Relaxed crystal structures

GeTe (R-3m), relaxed in r2SCAN+rVV10:
{"group": "R-3m", "cell": {"a": 4.064, "c": 49.024}, "sites": [["Ge", "6c", 0, 0, 0.3516], ["Te", "6c", 0, 0, 0.0483], ["Ge", "6c", 0, 0, 0.7618], ["Te", "6c", 0, 0, 0.4581]]}

CaLa2GeI4 (P-3m1), relaxed in r2SCAN+rVV10:
{"group": "P-3m1", "cell": {"a": 4.47, "c": 17.855}, "sites": [["Ge", "1a", 0, 0, 0], ["La", "2d", "1/3", "2/3", 0.0941], ["I", "2d", "1/3", "2/3", 0.7905], ["I", "2d", "1/3", "2/3", 0.4008], ["Ca", "1b", 0, 0, 0.5]]}

CaLa2GeBr4 (P-3m1), relaxed in r2SCAN+rVV10:
{"group": "P-3m1", "cell": {"a": 4.365, "c": 16.034}, "sites": [["Ge", "1a", 0, 0, 0], ["La", "2d", "1/3", "2/3", 0.1072], ["Br", "2d", "1/3", "2/3", 0.7815], ["Br", "2d", "1/3", "2/3", 0.4073], ["Ca", "1b", 0, 0, 0.5]]}

CaLa2GeCl4 (P-3m1), relaxed in r2SCAN+rVV10:
{"group": "P-3m1", "cell": {"a": 4.315, "c": 14.474}, "sites": [["Ge", "1a", 0, 0, 0], ["La", "2d", "1/3", "2/3", 0.12], ["Cl", "2d", "1/3", "2/3", 0.772], ["Cl", "2d", "1/3", "2/3", 0.4122], ["Ca", "1b", 0, 0, 0.5]]}

CaY2GeCl4 (P-3m1), relaxed in r2SCAN:
{"group": "P-3m1", "cell": {"a": 4.088, "c": 15.446}, "sites": [["Ge", "1a", 0, 0, 0], ["Y", "2d", "1/3", "2/3", 0.1042], ["Cl", "2d", "1/3", "2/3", 0.795], ["Cl", "2d", "1/3", "2/3", 0.4091], ["Ca", "1b", 0, 0, 0.5]]}

La2GeF2 (P-3m1), relaxed in r2SCAN+rVV10:
{"group": "P-3m1", "cell": {"a": 4.262, "c": 7.047}, "sites": [["Ge", "1a", 0, 0, 0], ["La", "2d", "1/3", "2/3", 0.2484], ["F", "2d", "1/3", "2/3", 0.6047]]}

BaLa2GeF4 (R-3m), relaxed in r2SCAN+rVV10:
{"group": "R-3m", "cell": {"a": 4.274, "c": 32.017}, "sites": [["Ge", "3a", 0, 0, 0], ["La", "6c", 0, 0, 0.2787], ["F", "6c", 0, 0, 0.4184], ["F", "6c", 0, 0, 0.1977], ["Ba", "3b", 0, 0, 0.5]]}

CaLa2GeCl4 (R-3m), relaxed in r2SCAN+rVV10:
{"group": "R-3m", "cell": {"a": 4.515, "c": 36.987}, "sites": [["Ge", "3a", 0, 0, 0], ["La", "6c", 0, 0, 0.2879], ["Cl", "6c", 0, 0, 0.4159], ["Cl", "6c", 0, 0, 0.1962], ["Ca", "3b", 0, 0, 0.5]]}

CaLa2GeCl4 (R-3m), relaxed in r2SCAN+rVV10:
{"group": "R-3m", "cell": {"a": 4.314, "c": 43.536}, "sites": [["Ge", "3a", 0, 0, 0], ["La", "6c", 0, 0, 0.2934], ["Cl", "6c", 0, 0, 0.4093], ["Cl", "6c", 0, 0, 0.1376], ["Ca", "3b", 0, 0, 0.5]]}
